Relaxed point defects in CaLu2O4 (Pnma)

Each is one defect in a periodic cell, named by the atoms that it adds and removes. Nearby atoms may have rearranged, and its site needn't be the most stable one. Unless it was free, the lattice is the bulk crystal's, which may come from another functional.

One interstitial C atom (CCa12Lu24O48, net moment 2 μB), relaxed in r2SCAN with the lattice free:
85
Lattice="9.8161 0 -0.0196 9.8161 9.8737 -0.0196 19.6088 0 11.5257" pbc="T T T"
O 11.078 2.466 0.29
O 11.002 5.718 0.326
O 11.002 9.088 0.326
O 4.158 2.466 0.826
O 14.012 5.721 0.815
O 14.012 9.085 0.815
Lu 15.495 4.101 1.249
Lu 15.514 7.403 1.213
Lu 5.679 0.831 1.269
Lu 9.042 2.466 1.269
Lu 9.018 5.734 1.306
Lu 18.834 9.072 1.286
Ca 12.325 7.403 1.521
Ca 12.292 0.821 1.691
Ca 12.292 4.111 1.691
O 6.977 2.466 2.089
O 16.768 5.75 2.068
O 16.768 9.056 2.068
O 19.328 7.403 2.526
O 9.544 0.835 2.556
O 9.544 4.098 2.556
O 14.494 7.403 3.128
O 14.479 0.835 3.154
O 14.479 4.098 3.154
O 11.872 2.466 3.634
O 21.691 5.744 3.619
O 21.691 9.062 3.619
Ca 17.209 0.827 3.993
Ca 17.209 4.105 3.993
Ca 17.2 7.403 3.988
Lu 13.948 2.466 4.419
Lu 20.39 4.108 4.435
Lu 13.969 5.762 4.378
Lu 20.397 7.403 4.391
Lu 23.785 9.044 4.358
Lu 10.574 0.824 4.455
O 18.886 2.466 4.879
O 18.875 5.745 4.852
O 18.875 9.061 4.852
O 15.991 2.466 5.391
O 15.986 5.755 5.391
O 25.802 9.051 5.372
O 13.468 0.822 5.943
O 23.284 4.11 5.924
O 23.292 7.403 5.902
O 20.426 7.403 6.629
O 20.458 0.814 6.681
O 20.458 4.118 6.681
Lu 15.528 0.831 6.932
Lu 25.344 4.102 6.913
Lu 25.332 7.403 6.923
Lu 28.735 9.044 7.03
Lu 18.93 2.466 7.078
Lu 18.919 5.762 7.05
Ca 22.189 5.723 7.279
Ca 22.189 9.083 7.279
Ca 22.199 2.466 7.418
O 27.381 7.403 7.732
O 17.565 0.831 7.768
O 17.565 4.102 7.768
O 24.612 2.466 8.114
O 24.715 5.739 8.131
O 24.715 9.067 8.131
O 19.711 2.466 9.106
O 29.426 5.749 9.113
C 32.186 7.403 9.126
O 29.426 9.057 9.113
O 22.466 0.819 9.458
O 22.466 4.113 9.458
Ca 27.096 2.466 9.797
Ca 27.078 5.735 9.75
Ca 27.078 9.071 9.75
Lu 23.922 5.676 10.143
Lu 33.738 9.13 10.124
Lu 23.812 2.466 10.154
Lu 20.404 0.815 10.29
Lu 30.22 4.118 10.27
Lu 30.018 7.403 10.314
O 25.365 0.851 10.545
O 25.365 4.081 10.545
O 25.361 7.403 10.518
O 32.286 7.403 10.458
O 28.148 0.834 11.27
O 28.148 4.099 11.27
O 28.092 7.403 11.296
